Relaxed structures from a DFT study of one Ar atom in densified amorphous SiO2

They can include metastable forms, forms that only their symmetry keeps from distorting, and reference structures, such as a clean host or a free molecule. Many lattices were held, and may come from another functional. Learned potentials proposed many of the starting structures, and made any amorphous part.

A cell of the film with one added Ar (1 Ar, 80 O and 40 Si atoms), relaxed in r2SCAN+rVV10:
121
Lattice="11.6422 0.1301 0.0149 0.13 11.452 -0.1312 0.0149 -0.1336 11.8548" pbc="T T T"
O 7.212 8.677 -0.083
O 8.434 1.724 -0.009
Si 2.761 4.254 -0.014
Si 9.212 5.997 0.095
Si 2.793 1.426 0.246
Si 11.313 3.612 0.239
O 0.248 7.232 0.16
O 7.652 5.652 0.326
O 4.073 0.482 0.528
O 10.389 11.371 0.526
O 3.167 5.639 0.733
Si 5.69 11.406 0.724
O 3.186 2.908 0.804
O 1.509 0.845 1.031
Si 6.742 4.473 0.989
Si 3.628 7.179 0.975
O 5.24 7.353 1.09
Si 6.348 8.521 1.31
O 9.69 6.782 1.44
Si 7.866 1.84 1.502
O 5.628 9.983 1.529
O 6.456 1.049 1.645
O 7.72 3.417 1.736
Si 11.273 7.08 1.66
O 11.218 3.303 1.831
Si 10.136 11.465 2.106
O 5.76 4.832 2.239
O 0.323 5.626 2.246
O 2.988 7.768 2.345
O 2.328 10.304 2.369
Si 1.355 0.21 2.496
O 9.015 1.282 2.495
O 7.224 8.107 2.6
O 11.486 8.207 2.782
O 9.401 10.209 2.795
O 11.597 11.497 2.773
Si 11.414 4.432 2.993
Si 2.795 9.07 3.292
O 1.87 1.298 3.58
Si 5.944 4.359 3.794
O 10.038 4.668 3.794
O 0.998 3.82 3.907
O 4.15 9.548 4.032
O 5.87 2.756 4.088
Si 7.65 7.961 4.154
O 7.403 4.799 4.305
O 8.877 6.919 4.364
Si 0.16 8.235 4.361
O 1.682 8.784 4.434
Si 9.402 10.185 4.43
O 11.044 2.085 4.521
Si 0.984 2.32 4.478
O 4.726 5.045 4.594
Si 8.873 5.326 4.692
O 8.074 9.377 4.813
O 5.422 0.264 4.856
O 10.73 9.422 4.961
O 9.185 0.246 5.121
O 6.439 7.467 5.074
Si 4.549 10.546 5.24
Si 5.503 1.813 5.347
O 0.112 6.869 5.251
O 2.325 5.487 5.631
Si 10.256 1.312 5.691
Si 3.896 5.691 5.801
O 4.058 7.31 5.872
O 3.241 11.303 5.864
O 1.57 2.227 5.955
O 4.08 2.269 5.965
O 9.1 4.974 6.263
Si 5.48 7.976 6.261
O 5.313 9.582 6.318
Si 1.078 6.188 6.376
O 11.395 0.485 6.475
Si 2.837 1.391 6.495
O 6.494 1.927 6.606
O 9.542 2.388 6.64
O 0.361 4.979 7.156
O 4.46 5.145 7.237
Si 9.155 3.785 7.366
O 1.538 7.28 7.481
O 0.678 9.708 7.609
O 5.947 7.291 7.676
Si 11.395 11.139 7.732
O 9.806 10.695 7.777
O 2.614 1.368 8.072
O 7.763 3.52 8.129
Si 6.836 2.195 8.161
Si 5.072 6.109 8.402
Si 1.261 8.51 8.491
O 7.592 0.847 8.643
O 10.158 4.118 8.582
Si 0.069 4.414 8.642
Ar 4.886 11.267 8.624
Si 8.668 11.05 8.891
O 0.268 0.532 8.993
O 0.945 3.122 9.033
Si 1.486 1.602 9.194
O 5.622 2.587 9.189
O 2.626 9.008 9.232
O 3.888 6.794 9.26
O 7.767 9.753 9.34
O 5.86 5.185 9.463
O 0.117 8.143 9.598
O 0.289 5.584 9.738
Si 3.77 8.196 10.051
O 5.247 8.871 10.089
O 9.563 0.066 10.155
Si 5.258 3.842 10.165
O 3.649 4.024 10.442
Si 11.312 7.011 10.51
Si 6.69 9.49 10.536
O 2.303 1.368 10.571
O 9.689 6.803 10.685
O 6.447 10.966 11.17
O 10.995 2.093 11.302
Si 9.865 0.929 11.436
O 3.205 7.943 11.547
O 5.947 3.659 11.625
O 1.152 3.949 11.696
O 10.132 4.521 11.762

A cell of the film with one added Ar (1 Ar, 80 O and 40 Si atoms), relaxed in r2SCAN+rVV10:
121
Lattice="11.6422 0.1301 0.0149 0.13 11.452 -0.1312 0.0149 -0.1336 11.8548" pbc="T T T"
O 8.473 1.692 0.022
Si 2.736 4.323 -0.018
O 10.086 4.692 -0.03
Si 9.172 6.03 0.128
O 0.231 7.216 0.127
Si 2.791 1.515 0.331
Si 11.306 3.667 0.262
O 7.617 5.674 0.387
O 10.57 11.498 0.58
O 4.038 0.558 0.69
O 3.098 5.739 0.676
O 3.192 3.013 0.836
Si 5.654 11.436 0.783
Si 3.575 7.268 0.911
Si 6.721 4.47 1.031
O 1.493 0.999 1.135
O 5.18 7.358 1.094
Si 6.291 8.523 1.29
O 9.67 6.849 1.444
Si 7.885 1.835 1.522
Si 11.265 7.088 1.636
O 5.61 9.995 1.562
O 6.481 1.042 1.682
O 7.73 3.415 1.735
O 11.219 3.301 1.845
O 0.283 5.617 2.219
Si 10.081 0.091 2.264
O 5.739 4.753 2.303
O 2.9 7.862 2.258
O 2.288 10.407 2.402
O 9.026 1.3 2.532
O 7.2 8.027 2.522
Si 1.36 0.338 2.59
O 9.523 10.205 2.696
O 11.521 8.198 2.762
O 11.484 0.169 3.035
Si 11.375 4.443 3.002
Si 2.739 9.122 3.256
O 1.88 1.401 3.696
Si 5.93 4.239 3.846
O 9.974 4.685 3.755
O 0.946 3.884 3.959
O 4.094 9.571 4.004
Si 7.587 7.948 4.087
O 5.933 2.632 4.161
Si 0.176 8.191 4.346
Si 9.46 10.144 4.323
O 7.358 4.739 4.385
O 8.764 6.882 4.41
O 1.673 8.79 4.428
O 11.025 2.177 4.621
Si 0.965 2.408 4.591
O 4.683 4.858 4.649
O 8.095 9.378 4.585
Si 8.831 5.29 4.715
O 10.718 9.345 4.948
O 5.344 0.174 4.992
O 6.321 7.641 5.015
O 9.246 0.189 5.057
O 0.146 6.805 5.203
Si 4.356 10.521 5.285
Si 5.492 1.732 5.434
Si 10.235 1.288 5.705
O 2.279 5.309 5.719
Si 3.851 5.527 5.838
O 3.975 7.14 5.79
O 3.071 11.355 5.833
O 4.066 2.27 5.972
O 1.551 2.322 6.078
Si 5.305 7.934 6.221
O 9.135 4.918 6.267
Si 1.049 6.117 6.376
O 4.853 9.474 6.428
O 11.41 0.511 6.49
Si 2.815 1.43 6.544
O 9.401 2.291 6.642
O 6.436 1.808 6.736
Ar 7.282 10.405 6.851
O 0.255 4.966 7.166
O 4.423 5.07 7.299
Si 9.12 3.719 7.362
O 1.516 7.238 7.451
O 5.888 7.241 7.591
O 0.623 9.671 7.566
Si 11.437 11.16 7.748
O 9.84 10.8 7.84
O 2.756 1.342 8.142
O 7.693 3.567 8.097
Si 6.821 2.211 8.254
Si 5.051 6.091 8.405
Si 1.223 8.48 8.444
O 10.155 3.948 8.579
Si 11.682 4.473 8.654
O 7.671 0.984 8.878
O 0.387 0.511 8.995
O 1.013 3.11 9.011
Si 8.736 11.136 8.996
Si 1.58 1.6 9.227
O 5.583 2.589 9.25
O 2.583 9.026 9.152
O 3.902 6.84 9.257
O 5.851 5.201 9.488
O 7.845 9.852 9.49
O 11.737 8.222 9.574
O 0.203 5.524 9.733
O 5.216 9.04 9.903
Si 3.772 8.287 9.965
O 9.701 0.061 10.225
Si 5.234 3.867 10.198
O 3.626 4.07 10.445
Si 11.269 6.98 10.487
Si 6.63 9.584 10.523
O 2.336 1.398 10.642
O 9.642 6.803 10.689
O 6.315 11.033 11.18
O 11.012 2.185 11.268
Si 9.945 0.983 11.47
O 3.249 8.074 11.485
O 5.918 3.684 11.658
O 1.135 4.002 11.7
O 7.103 8.569 11.724

A cell of the film (80 O and 40 Si atoms), relaxed in r2SCAN+rVV10:
120
Lattice="11.6422 0.1301 0.0149 0.13 11.452 -0.1312 0.0149 -0.1336 11.8548" pbc="T T T"
O 8.415 1.778 0.005
Si 2.751 4.286 -0.01
Si 9.207 5.99 0.12
O 0.261 7.177 0.168
Si 2.794 1.465 0.29
Si 11.315 3.614 0.276
O 7.641 5.662 0.34
O 10.342 11.383 0.49
O 4.062 0.515 0.59
O 3.139 5.693 0.705
Si 5.683 11.435 0.743
O 3.195 2.955 0.822
Si 6.72 4.488 0.998
Si 3.615 7.227 0.957
O 1.511 0.908 1.091
O 5.226 7.368 1.094
Si 6.333 8.538 1.299
Si 7.858 1.867 1.52
O 9.693 6.783 1.457
O 5.631 10.005 1.538
O 6.459 1.062 1.671
Si 11.281 7.058 1.674
O 7.694 3.441 1.765
O 11.235 3.295 1.868
Si 10.124 11.477 2.08
O 5.734 4.856 2.243
O 0.317 5.61 2.291
O 2.977 7.811 2.331
O 2.327 10.341 2.409
Si 1.347 0.243 2.539
O 9.018 1.301 2.493
O 7.228 8.106 2.573
O 11.5 8.201 2.779
O 9.394 10.214 2.766
O 11.578 11.518 2.755
Si 11.407 4.418 3.041
Si 2.796 9.092 3.309
O 1.847 1.298 3.661
Si 5.914 4.366 3.794
O 10.018 4.655 3.821
O 0.976 3.815 3.985
O 5.811 2.759 4.059
Si 7.631 7.954 4.136
O 4.153 9.549 4.062
O 7.377 4.774 4.324
O 8.836 6.894 4.384
Si 0.161 8.233 4.36
O 1.681 8.781 4.445
Si 9.393 10.178 4.4
O 11.025 2.089 4.568
Si 0.965 2.316 4.566
O 4.716 5.064 4.613
Si 8.844 5.301 4.717
O 8.069 9.368 4.785
O 5.421 0.269 4.894
O 10.721 9.421 4.937
O 9.161 0.232 5.105
O 6.397 7.503 5.05
Si 5.469 1.834 5.339
O 0.099 6.87 5.258
Si 4.55 10.546 5.275
O 2.317 5.497 5.626
Si 10.222 1.288 5.707
Si 3.884 5.708 5.818
O 4.046 7.326 5.905
O 3.234 11.287 5.892
O 4.039 2.269 5.953
O 1.542 2.191 6.053
O 9.066 4.932 6.289
Si 5.475 7.99 6.277
Si 1.062 6.175 6.376
O 5.303 9.598 6.379
O 11.368 0.459 6.478
Si 2.842 1.366 6.544
O 6.46 2.028 6.586
O 9.487 2.34 6.665
O 0.354 4.953 7.147
O 4.43 5.159 7.259
Si 9.137 3.743 7.396
O 1.524 7.25 7.496
O 0.614 9.659 7.596
O 5.971 7.274 7.666
Si 11.381 11.122 7.739
O 9.785 10.698 7.786
O 2.721 1.293 8.138
Si 6.787 2.194 8.16
O 7.768 3.479 8.205
Si 5.074 6.118 8.41
Si 1.228 8.487 8.489
O 7.465 0.784 8.573
O 10.18 4.056 8.583
Si 0.087 4.368 8.632
Si 8.631 11.079 8.87
O 0.314 0.497 8.985
O 0.991 3.085 9.002
Si 1.535 1.566 9.207
O 5.572 2.565 9.195
O 2.585 9.028 9.205
O 3.927 6.846 9.281
O 7.767 9.78 9.359
O 5.851 5.17 9.458
O 0.111 8.105 9.614
O 0.287 5.539 9.734
Si 3.761 8.271 10.022
O 5.19 9.044 9.982
O 9.514 0.209 10.094
Si 5.238 3.837 10.167
O 3.633 4.041 10.444
Si 11.317 6.964 10.518
Si 6.643 9.56 10.512
O 2.3 1.371 10.617
O 9.692 6.774 10.698
O 6.414 11.028 11.168
O 10.998 2.107 11.323
Si 9.836 0.977 11.427
O 3.232 8.021 11.535
O 5.935 3.667 11.628
O 1.145 3.959 11.712
O 7.15 8.569 11.726
O 10.121 4.51 11.81

A cell of the film with one added Ar (1 Ar, 80 O and 40 Si atoms), relaxed in r2SCAN+rVV10:
121
Lattice="11.6234 0.0906 0.259 0.0904 11.5433 0.0613 0.2577 0.0602 11.6599" pbc="T T T"
Si 0.647 8.571 0.153
O 5.47 3.925 0.692
O 4.186 6.907 0.756
O 8.399 1.255 1.129
O 1.08 3.228 1.085
O 9.682 5.798 1.054
Si 3.609 0.432 1.291
O 6.876 9.192 1.285
O 0.468 7.635 1.445
O 4.848 1.47 1.467
Si 4.886 3.035 1.917
O 4.073 10.533 1.94
O 2.315 1.054 2.048
O 9.646 3.339 2.241
Si 1.941 2.614 2.314
O 3.359 3.427 2.33
Si 9.29 4.932 2.367
Si 4.167 6.83 2.387
Si 9.132 1.825 2.458
O 9.102 9.821 2.538
O 7.7 5.091 2.577
O 10.298 0.696 2.744
O 2.609 6.467 2.688
Si 7.474 9.651 2.717
Si 1.374 7.514 2.784
O 1.986 9.006 2.897
O 5.241 5.841 3.064
O 4.453 8.28 3.08
Si 3.478 9.574 3.076
O 5.819 3.339 3.208
O 6.905 11.054 3.383
Si 6.426 4.821 3.522
Si 10.027 10.783 3.474
O 10.071 5.538 3.633
O 8.084 1.786 3.719
O 1.111 2.683 3.691
O 7.085 8.501 3.796
O 0.477 7.01 3.999
O 11.301 10.06 4.117
O 3.376 10.476 4.394
Si 7.635 0.398 4.452
Si 10.781 6.385 4.801
O 9.091 11.113 4.758
O 0.794 0.372 5.003
O 6.958 4.947 5.041
Si 0.885 1.973 5.136
Ar 2.507 5.111 5.242
Si 6.482 8.64 5.287
Si 0.256 10.449 5.304
O 9.84 7.574 5.366
O 5.514 9.888 5.576
Si 4.18 10.766 5.747
O 4.325 0.801 5.824
O 5.732 7.29 5.761
O 1.227 9.265 5.796
O 7.007 0.507 5.92
O 11.113 5.367 6.013
O 2.129 2.276 6.104
O 11.186 2.698 6.07
O 7.738 8.868 6.272
O 3.302 7.83 6.402
O 4.496 3.29 6.506
O 8.945 3.923 6.499
Si 7.681 4.934 6.496
Si 3.59 1.96 6.672
Si 10.548 4.027 6.734
Si 8.893 7.809 6.654
O 10.815 10.698 6.75
Si 2.331 8.998 6.921
O 8.244 6.374 7.02
Si 4.701 7.303 7.015
O 3.263 10.328 7.02
Si 7.132 0.192 7.512
O 4.383 5.816 7.483
Si 4.984 4.344 7.632
O 6.583 4.47 7.569
O 9.662 8.562 7.863
Si 9.963 10.168 7.999
O 8.632 11.088 8.035
O 6.885 1.675 8.136
O 3.438 1.511 8.233
O 5.294 8.233 8.204
O 6.066 10.761 8.184
O 10.916 4.126 8.309
O 1.708 8.546 8.333
O 0.917 6.009 8.647
O 4.38 3.78 9.015
Si 5.521 9.554 9.131
Si 1.638 7.281 9.341
O 10.831 10.317 9.338
Si 11.399 5.093 9.516
Si 3.905 2.325 9.553
Si 6.757 2.045 9.707
O 4.069 9.959 9.73
O 3.139 7.042 9.933
O 1.497 11.088 10.028
O 6.993 3.591 10.055
O 10.095 5.864 10.112
O 5.247 1.656 10.189
O 6.609 9.224 10.311
O 7.929 1.211 10.377
O 0.522 4.151 10.421
O 5.33 5.688 10.435
O 2.698 2.602 10.584
O 0.648 7.657 10.554
Si 11.533 10.955 10.634
Si 2.887 10.498 10.688
O 10.535 0.703 10.994
Si 6.446 4.704 11.079
Si 3.926 6.186 11.073
Si 1.838 3.793 11.286
O 8.776 7.907 11.279
O 3.455 0.184 11.429
Si 8.954 0.55 11.396
O 7.738 5.569 11.426
Si 9.157 6.324 11.36
Si 7.787 9.193 11.444
O 8.704 10.519 11.379
O 2.854 5.041 11.484
O 2.404 9.278 11.668
O 11.491 9.956 11.936

A cell of the film with one added Ar (1 Ar, 80 O and 40 Si atoms), relaxed in r2SCAN+rVV10:
121
Lattice="11.6234 0.0906 0.259 0.0904 11.5433 0.0613 0.2577 0.0602 11.6599" pbc="T T T"
Si 0.69 8.537 0.215
O 5.388 4.054 0.452
O 4.239 7.037 0.734
O 9.82 5.751 0.97
O 8.359 1.209 1.142
Si 3.592 0.591 1.242
O 1.112 3.536 1.244
O 4.845 1.631 1.286
O 6.895 9.105 1.284
O 0.55 7.665 1.556
Si 4.952 3.195 1.742
O 2.318 1.277 1.968
O 4.024 10.755 2.045
O 9.543 3.334 2.253
O 3.479 3.602 2.317
Si 9.422 4.968 2.334
Si 2.038 2.823 2.376
Si 4.26 6.996 2.37
Si 9.066 1.804 2.473
O 9.09 9.788 2.527
O 7.896 5.418 2.591
Si 7.468 9.576 2.725
O 10.251 0.688 2.759
O 2.741 6.578 2.777
O 6.073 3.562 2.854
Si 1.471 7.583 2.892
O 5.375 6.027 3.011
O 4.52 8.464 3.044
O 2.037 9.099 3.016
Si 3.51 9.733 3.164
Si 6.574 5.006 3.404
O 6.888 10.972 3.393
Si 10.002 10.758 3.466
O 10.346 5.471 3.55
O 8.022 1.727 3.737
O 1.325 2.8 3.822
O 7.085 8.442 3.823
Ar 4.757 1.597 4.091
O 0.606 7.017 4.111
O 11.267 10.018 4.106
Si 7.61 0.324 4.464
O 3.442 10.571 4.541
Si 10.895 6.333 4.796
O 9.078 11.061 4.766
O 0.757 0.372 4.851
O 7.032 4.947 4.957
Si 0.919 1.948 5.15
O 9.836 7.454 5.302
Si 6.476 8.572 5.316
Si 0.251 10.456 5.266
O 5.506 9.802 5.677
O 5.696 7.227 5.764
O 1.212 9.263 5.754
O 6.98 0.42 5.931
O 11.195 2.671 6.037
O 11.183 5.325 6.03
Si 4.183 10.668 5.967
O 2.073 2.053 6.257
O 7.755 8.793 6.269
O 4.346 0.614 6.423
Si 7.687 4.909 6.447
O 3.216 7.713 6.38
O 8.97 3.914 6.503
O 4.338 3.194 6.65
Si 8.93 7.745 6.613
Si 10.578 3.993 6.738
O 10.868 10.749 6.763
Si 2.236 8.873 6.913
Si 3.485 1.854 6.969
O 8.25 6.333 7.026
Si 4.639 7.241 7.001
O 3.21 10.137 7.147
O 6.525 4.42 7.44
Si 7.13 0.128 7.527
O 4.312 5.753 7.462
Si 4.937 4.301 7.658
O 9.748 8.533 7.769
Si 9.998 10.143 7.971
O 8.645 11.031 8.013
O 6.905 1.624 8.127
O 5.24 8.187 8.178
O 6.104 10.683 8.245
O 10.975 4.061 8.315
O 1.543 8.45 8.296
O 3.244 1.6 8.553
O 1.001 5.924 8.696
O 4.432 3.82 9.119
Si 5.518 9.467 9.151
O 10.813 10.268 9.347
Si 1.644 7.244 9.367
Si 11.459 5.024 9.528
Si 6.828 2.098 9.672
Si 3.952 2.403 9.763
O 4.094 9.918 9.787
O 7.03 3.679 9.912
O 3.19 7.157 9.878
O 1.492 11.016 10.04
O 10.153 5.84 10.062
O 5.343 1.693 10.22
O 5.402 5.886 10.338
O 6.605 9.078 10.316
O 8.055 1.351 10.352
O 0.584 4.106 10.459
O 0.717 7.574 10.644
Si 11.528 10.883 10.649
Si 2.898 10.483 10.711
O 2.868 2.741 10.909
Si 6.482 4.817 10.918
O 10.545 0.629 11.042
Si 3.996 6.332 11.034
Si 9.241 6.317 11.322
O 8.859 7.907 11.271
O 8.598 10.54 11.328
O 3.45 0.208 11.408
Si 8.949 0.545 11.393
Si 1.892 3.952 11.403
O 7.806 5.581 11.381
Si 7.796 9.141 11.435
O 2.868 5.242 11.462
O 2.427 9.291 11.734
O 11.485 9.875 11.943

A cell of the film with one added Ar (1 Ar, 80 O and 40 Si atoms), relaxed in r2SCAN+rVV10:
121
Lattice="11.6234 0.0906 0.259 0.0904 11.5433 0.0613 0.2577 0.0602 11.6599" pbc="T T T"
Si 0.64 8.518 0.171
O 11.195 9.825 0.33
O 5.452 3.913 0.669
O 4.082 6.862 0.769
O 1.053 3.162 0.985
O 9.646 5.807 1.035
O 8.34 1.261 1.139
Si 3.589 0.417 1.285
O 6.834 9.199 1.286
O 4.825 1.46 1.441
O 0.495 7.528 1.429
Si 4.855 3.025 1.887
O 4.061 10.523 1.94
O 2.298 1.039 2.048
Si 1.906 2.604 2.243
O 9.629 3.344 2.22
O 3.321 3.423 2.269
Si 9.268 4.935 2.348
Si 4.127 6.8 2.4
Si 9.096 1.839 2.453
O 9.08 9.838 2.536
O 7.679 5.066 2.562
O 10.264 0.715 2.735
Si 7.449 9.67 2.708
O 2.598 6.411 2.8
Si 1.368 7.472 2.796
O 1.96 8.975 2.854
O 5.23 5.827 3.038
O 4.426 8.262 3.059
Si 3.446 9.551 3.054
O 5.779 3.325 3.187
O 6.884 11.078 3.367
Si 6.399 4.802 3.5
Si 10.001 10.805 3.473
O 1.037 2.717 3.591
O 10.054 5.555 3.604
O 8.059 1.808 3.725
O 7.06 8.525 3.788
O 0.447 7.046 4.016
O 11.292 10.127 4.13
Si 7.605 0.415 4.448
O 3.31 10.442 4.376
Si 10.733 6.43 4.771
O 9.062 11.131 4.756
O 0.778 0.45 5.034
O 6.909 4.96 5.02
Si 0.856 2.062 5.064
O 9.766 7.62 5.291
Si 6.444 8.674 5.271
Si 0.226 10.527 5.322
O 5.475 9.924 5.543
O 4.256 0.839 5.699
O 5.694 7.32 5.729
Si 4.133 10.793 5.702
O 1.18 9.331 5.81
O 6.969 0.505 5.915
O 2.141 2.451 5.951
O 11.156 2.797 5.984
O 11.071 5.444 6.002
O 3.25 7.868 6.339
O 7.688 8.905 6.272
O 4.514 3.344 6.4
O 8.9 3.957 6.446
Si 3.574 2.036 6.538
Si 7.642 4.971 6.466
Si 8.857 7.845 6.61
Si 10.498 4.093 6.684
O 10.788 10.766 6.777
Si 2.304 9.039 6.904
O 8.219 6.407 6.977
Si 4.639 7.326 6.961
O 3.246 10.365 7.001
O 4.295 5.831 7.389
Si 7.103 0.183 7.507
Si 4.947 4.384 7.561
O 6.545 4.538 7.554
O 9.66 8.575 7.808
Si 9.941 10.176 8.006
O 8.595 11.076 8.046
O 3.426 1.558 8.092
O 6.876 1.675 8.117
O 5.229 8.238 8.169
O 6.027 10.763 8.182
Ar 0.321 1.456 8.277
O 10.826 4.206 8.264
O 1.706 8.563 8.319
O 0.882 6.034 8.614
O 4.338 3.806 8.935
Si 5.469 9.546 9.113
Si 1.617 7.292 9.316
Si 3.866 2.341 9.441
O 10.772 10.269 9.377
Si 11.349 5.134 9.478
Si 6.718 2.047 9.682
O 4.021 9.946 9.725
O 3.111 7.033 9.915
O 6.946 3.595 10.021
O 5.187 1.665 10.115
O 10.061 5.907 10.098
O 1.443 11.006 10.09
O 6.548 9.204 10.301
O 7.883 1.226 10.386
O 2.631 2.577 10.449
O 0.467 4.149 10.356
O 5.292 5.689 10.431
O 0.631 7.657 10.535
Si 2.855 10.459 10.716
Si 11.475 10.887 10.688
O 10.489 0.643 11.058
Si 6.413 4.702 11.057
Si 3.876 6.162 11.057
Si 1.791 3.758 11.193
Si 9.117 6.336 11.347
O 8.719 7.913 11.275
O 3.422 0.163 11.429
Si 8.894 0.545 11.41
O 2.813 4.994 11.419
O 7.708 5.563 11.404
Si 7.724 9.191 11.437
O 8.629 10.521 11.371
O 2.397 9.234 11.7

A cell of the film (80 O and 40 Si atoms), relaxed in r2SCAN+rVV10:
120
Lattice="11.6234 0.0906 0.259 0.0904 11.5433 0.0613 0.2577 0.0602 11.6599" pbc="T T T"
Si 0.664 8.557 0.167
O 5.479 3.911 0.705
O 4.149 6.88 0.797
O 8.386 1.252 1.121
O 1.088 3.192 1.071
O 9.683 5.806 1.059
Si 3.611 0.424 1.31
O 6.877 9.187 1.281
O 0.519 7.589 1.445
O 4.852 1.461 1.48
Si 4.891 3.025 1.931
O 4.079 10.52 1.946
O 2.325 1.044 2.084
O 9.65 3.335 2.223
Si 1.943 2.607 2.317
O 3.362 3.419 2.338
Si 9.129 1.824 2.444
Si 9.3 4.927 2.367
Si 4.171 6.807 2.429
O 9.112 9.818 2.537
O 7.712 5.08 2.586
O 10.296 0.698 2.73
Si 7.481 9.649 2.71
O 2.63 6.424 2.794
Si 1.396 7.481 2.809
O 1.998 8.979 2.898
O 5.263 5.831 3.086
O 4.465 8.269 3.093
Si 3.484 9.558 3.08
O 5.825 3.329 3.221
O 6.912 11.055 3.371
Si 6.443 4.807 3.536
Si 10.032 10.789 3.471
O 10.091 5.517 3.635
O 8.086 1.788 3.711
O 1.083 2.706 3.674
O 7.093 8.503 3.792
O 0.483 7.004 4.021
O 11.318 10.095 4.124
Si 7.636 0.4 4.444
O 3.365 10.464 4.394
Si 10.791 6.367 4.809
O 9.093 11.117 4.753
O 0.831 0.399 5.026
Si 0.882 2.007 5.127
O 6.976 4.946 5.052
Si 6.486 8.652 5.28
Si 0.263 10.486 5.314
O 9.836 7.551 5.362
O 5.515 9.902 5.564
Si 4.175 10.775 5.737
O 4.295 0.818 5.786
O 5.738 7.3 5.754
O 1.21 9.288 5.813
O 7.003 0.507 5.912
O 11.144 5.351 6.018
O 2.138 2.385 6.053
O 11.171 2.69 6.077
O 3.289 7.839 6.343
O 7.742 8.878 6.266
O 4.506 3.322 6.458
O 8.947 3.941 6.527
Si 7.683 4.95 6.514
Si 3.585 2.002 6.622
Si 8.897 7.818 6.649
Si 10.553 4.025 6.746
O 10.816 10.747 6.756
Si 2.334 9.002 6.91
O 8.244 6.391 7.038
Si 4.678 7.312 6.981
O 3.273 10.327 7.018
O 4.333 5.822 7.428
Si 7.131 0.191 7.505
Si 4.967 4.367 7.603
O 6.567 4.508 7.577
O 9.68 8.58 7.841
Si 9.971 10.185 7.996
O 8.631 11.094 8.035
O 6.88 1.676 8.124
O 3.425 1.541 8.18
O 5.253 8.237 8.187
O 6.066 10.756 8.176
O 10.924 4.122 8.32
O 1.74 8.529 8.329
O 0.925 6.003 8.661
O 4.363 3.799 8.984
Si 5.507 9.551 9.12
Si 1.65 7.276 9.348
O 10.834 10.311 9.342
Si 3.889 2.34 9.511
Si 11.4 5.093 9.525
Si 6.741 2.04 9.695
O 4.066 9.976 9.734
O 3.142 7.033 9.958
O 1.492 11.083 10.043
O 6.978 3.584 10.053
O 10.095 5.867 10.114
O 5.221 1.659 10.156
O 6.595 9.209 10.3
O 7.906 1.2 10.373
O 0.507 4.148 10.435
O 2.678 2.595 10.54
O 5.326 5.682 10.463
O 0.654 7.664 10.553
Si 11.529 10.939 10.649
Si 2.886 10.502 10.701
O 10.524 0.686 11.001
Si 6.445 4.692 11.089
Si 3.918 6.17 11.099
Si 1.832 3.774 11.276
O 8.762 7.899 11.271
O 3.445 0.188 11.45
Si 8.938 0.542 11.389
O 7.745 5.55 11.431
Si 9.156 6.32 11.362
Si 7.775 9.185 11.434
O 8.692 10.511 11.368
O 2.851 5.015 11.489
O 2.415 9.276 11.678
O 11.497 9.938 11.953

A cell of the film (80 O and 40 Si atoms), relaxed in r2SCAN+rVV10:
120
Lattice="11.6575 -0.2439 0.1905 -0.2482 11.7845 -0.1265 0.1936 -0.1264 11.6049" pbc="T T T"
O 1.233 5.713 0.187
O 2.854 9.886 0.231
Si 7.082 6.265 0.304
O 7.49 7.852 0.252
Si 1.669 10.958 0.28
O 4.495 2.82 0.378
Si 10.775 9.176 0.4
O 5.347 9.273 0.613
O 5.645 0.551 0.81
O 3.503 7.481 0.789
O 8.122 5.187 0.919
O -0.118 8.178 0.925
Si 9.7 4.903 0.993
Si 4.216 6.057 0.968
Si 3.855 9.011 1.123
O 10.17 3.366 1.274
O 5.794 6.184 1.309
O 9.86 9.89 1.534
Si 5.051 1.868 1.556
Si 1.589 5.389 1.742
O 1.433 11.253 1.831
O 0.017 1.484 2.031
O 1.009 3.915 2.046
O 3.198 5.281 1.982
O 10.182 5.906 2.176
Si 11.304 2.814 2.309
O 6.238 2.593 2.396
Si 11.213 7.117 2.477
O 3.863 1.54 2.614
O 0.923 6.558 2.68
O 3.723 9.275 2.722
Si 0.756 0.34 2.932
Si 10.019 9.784 3.16
O 10.545 8.249 3.462
O 10.665 3.077 3.743
O 11.104 10.876 3.683
Si 6.502 3.318 3.823
O 5.61 4.659 3.866
O 8.633 10.238 3.869
O 8.086 3.615 4.01
O 4.51 7.11 3.979
O 1.742 0.912 4.073
Si 3.273 1.436 4.131
Si 3.662 8.489 4.138
O 8.98 1.15 4.359
Si 9.331 2.723 4.546
O 2.097 8.175 4.504
Si 4.97 5.799 4.819
Si 8.214 11.506 4.811
O 3.202 2.848 4.897
O 6.847 -0.187 5.036
O 4.272 0.495 5.009
O 6.108 2.357 5.071
O 4.35 9.373 5.322
O 0.965 4.087 5.49
O 3.603 5.254 5.52
Si 5.747 0.87 5.596
Si 2.576 4.016 5.808
O 6.181 6.245 5.809
Si 1.25 8.061 5.88
O 9.832 3.134 6.019
O 11.34 7.355 6.01
O 8.883 6.175 6.17
O 8.913 11.292 6.242
Si 11.281 3.607 6.616
O 1.486 9.517 6.581
Si 7.396 6.193 6.869
Si 10.308 6.448 6.916
O 1.944 6.969 6.872
Si 4.803 9.335 6.873
O 6.386 9.604 7.092
O 5.783 0.875 7.218
O 11.004 5.046 7.275
O 2.636 3.751 7.407
O 4.405 7.865 7.457
O 11.584 2.454 7.681
O 7.116 4.911 7.816
O 7.477 7.474 7.819
O 4.181 10.545 7.763
Si 9.099 11.387 7.832
Si 3.008 7.294 8.067
Si 1.426 9.669 8.203
O 10.89 -0.022 8.332
Si 7.286 8.98 8.296
O 9.989 7.113 8.368
O 8.591 9.953 8.435
Si 5.078 0.142 8.482
O 8.479 0.86 8.543
O 11.556 9.098 8.743
O 1.75 11.115 8.716
O 3.206 5.901 8.847
Si 11.426 1.424 8.898
Si 2.48 4.427 8.859
O 2.414 8.564 8.889
O 3.863 1.071 9.007
Si 7.091 4.398 9.341
O 1.211 1.657 9.399
O 0.959 4.627 9.385
O 8.361 3.418 9.513
Si 10.878 7.858 9.477
Si 2.433 0.653 9.62
O 5.782 3.49 9.661
O 6.543 8.837 9.73
O 6.054 -0.104 9.764
Si 8.755 1.886 9.791
O 0.386 7.115 9.825
O 3.168 3.424 9.919
O 10.357 1.891 10.029
O 7.092 5.655 10.368
Si 0.433 5.662 10.513
Si 4.55 3.643 10.698
O 10.093 8.475 10.764
O 7.896 1.332 11.047
Si 6.855 0.095 11.184
O 2.576 0.364 11.207
O 10.565 5.14 11.17
O 4.442 5.172 11.169
Si 6.86 9.032 11.311
O 0.466 10.285 11.253
O 7.479 10.539 11.405
